Relaxed surfaces of TmFePd6 (P4/mmm)

Miller indices refer to the conventional cell with roughly a = 5.6 Å, c = 4.0 Å. A slab's termination, or an adsorbate's site, needn't be the most stable one. Unless it was free, the lattice is the bulk crystal's, which may come from another functional.

A (201) slab (5 Fe, 30 Pd and 5 Tm atoms, net moment 21.6 μB), relaxed in r2SCAN:
40
Lattice="5.6141 0 0 0 9.6765 0 0 0 24.5335" pbc="T T F"
Tm 0 6.426 7.648
Pd 0 1.595 7.707
Pd 1.456 3.94 7.746
Pd 4.158 3.94 7.746
Pd 1.442 8.891 7.687
Pd 4.172 8.891 7.687
Pd 2.807 6.364 7.756
Fe 2.807 1.55 7.938
Pd 0 4.807 9.938
Fe 2.807 4.768 9.912
Pd 1.449 2.402 9.972
Pd 4.165 2.402 9.972
Pd 1.441 7.172 9.999
Pd 4.173 7.172 9.999
Tm 0 9.63 9.965
Pd 2.807 9.609 10.035
Pd 1.453 5.611 12.194
Pd 4.161 5.611 12.194
Pd 1.453 0.713 12.339
Pd 4.161 0.713 12.339
Tm 0 3.162 12.267
Pd 2.807 3.162 12.267
Pd 0 8 12.267
Fe 2.807 8 12.267
Pd 2.807 6.392 14.498
Pd 1.441 8.829 14.535
Pd 4.173 8.829 14.535
Pd 0 1.517 14.596
Fe 2.807 1.557 14.622
Pd 1.449 3.923 14.562
Pd 4.165 3.923 14.562
Tm 0 6.371 14.568
Fe 2.807 4.774 16.595
Pd 1.456 2.385 16.788
Pd 4.158 2.385 16.788
Pd 0 4.729 16.826
Pd 1.442 7.11 16.846
Pd 4.172 7.11 16.846
Pd 2.807 9.637 16.778
Tm 0 9.575 16.886

A (110) slab (3 Fe, 18 Pd and 3 Tm atoms, net moment 13.3 μB), relaxed in r2SCAN with the first 8 atoms held:
24
Lattice="3.9407 0 0 0 7.9396 0 0 0 25.3011" pbc="T T F"
Tm 0 0 11.62
Pd 1.97 2.061 11.62
Fe 0 3.97 11.62
Pd 1.97 5.878 11.62
Pd 1.97 3.97 13.528
Pd 0 1.985 13.605
Pd 0 5.955 13.605
Pd 1.97 0 13.681
Tm 0 3.97 7.594
Pd 1.97 1.834 7.651
Pd 1.97 6.106 7.651
Fe 0 0 7.954
Pd 1.97 0 9.627
Pd 0 2.027 9.603
Pd 1.97 3.97 9.593
Pd 0 5.912 9.603
Fe 0 0 15.62
Pd 1.97 1.915 15.581
Tm 0 3.97 15.635
Pd 1.97 6.024 15.581
Pd 1.97 0 17.451
Pd 0 1.888 17.503
Pd 0 6.052 17.503
Pd 1.97 3.97 17.588

A (101) slab (8 Fe, 48 Pd and 8 Tm atoms, net moment 34.8 μB), relaxed in r2SCAN:
64
Lattice="5.6141 0 0 0 13.7183 0 0 0 28.2017" pbc="T T F"
Pd 0 11.482 7.773
Fe 2.807 11.438 7.974
Pd 1.461 13.663 8.517
Pd 4.153 13.663 8.517
Pd 1.445 6.847 8.628
Pd 4.17 6.847 8.628
Tm 0 2.313 9.215
Tm 0 9.141 9.169
Pd 2.807 9.173 9.199
Pd 2.807 2.19 9.321
Pd 1.434 4.553 10.04
Pd 4.181 4.553 10.04
Pd 1.445 11.445 10.115
Pd 4.169 11.445 10.115
Fe 2.807 13.703 10.834
Pd 0 0.013 10.858
Pd 0 6.828 10.902
Fe 2.807 6.823 10.893
Pd 1.444 2.229 11.704
Pd 4.17 2.229 11.704
Pd 1.448 9.067 11.682
Pd 4.167 9.067 11.682
Tm 0 4.536 12.469
Pd 2.807 4.54 12.493
Tm 0 11.391 12.547
Pd 2.807 11.361 12.545
Pd 1.459 0.001 13.226
Pd 4.155 0.001 13.226
Pd 1.458 6.867 13.269
Pd 4.156 6.867 13.269
Pd 0 2.231 14.101
Fe 2.807 2.225 14.106
Pd 0 9.089 14.101
Fe 2.807 9.095 14.096
Pd 1.458 4.453 14.933
Pd 4.156 4.453 14.933
Pd 1.459 11.319 14.975
Pd 4.155 11.319 14.975
Tm 0 6.785 15.733
Pd 2.807 6.78 15.709
Tm 0 13.648 15.655
Pd 2.807 13.677 15.657
Pd 1.448 2.253 16.52
Pd 4.167 2.253 16.52
Pd 1.444 9.091 16.498
Pd 4.17 9.091 16.498
Pd 0 4.492 17.3
Fe 2.807 4.497 17.309
Pd 0 11.307 17.343
Fe 2.807 11.336 17.368
Pd 1.445 13.594 18.087
Pd 4.169 13.594 18.087
Pd 1.434 6.767 18.161
Pd 4.181 6.767 18.161
Pd 2.807 9.13 18.881
Pd 2.807 2.147 19.003
Tm 0 2.179 19.033
Tm 0 9.007 18.987
Pd 1.445 4.473 19.574
Pd 4.17 4.473 19.574
Pd 1.461 11.376 19.685
Pd 4.153 11.376 19.685
Fe 2.807 13.601 20.228
Pd 0 13.556 20.428

A (100) slab (2 Fe, 12 Pd and 2 Tm atoms, net moment 9 μB), relaxed in r2SCAN with the first 8 atoms held:
16
Lattice="3.9407 0 0 0 5.6141 0 0 0 25.1789" pbc="T T F"
Tm 0 0 10.457
Pd 0 2.807 10.457
Pd 1.97 1.458 11.915
Pd 1.97 4.156 11.915
Pd 0 0 13.264
Fe 0 2.807 13.264
Pd 1.97 1.458 14.613
Pd 1.97 4.156 14.613
Pd 0 0 7.705
Fe 0 2.807 7.959
Pd 1.97 1.46 8.871
Pd 1.97 4.154 8.871
Pd 0 2.807 15.998
Tm 0 0 16.129
Pd 1.97 1.426 17.425
Pd 1.97 4.188 17.425
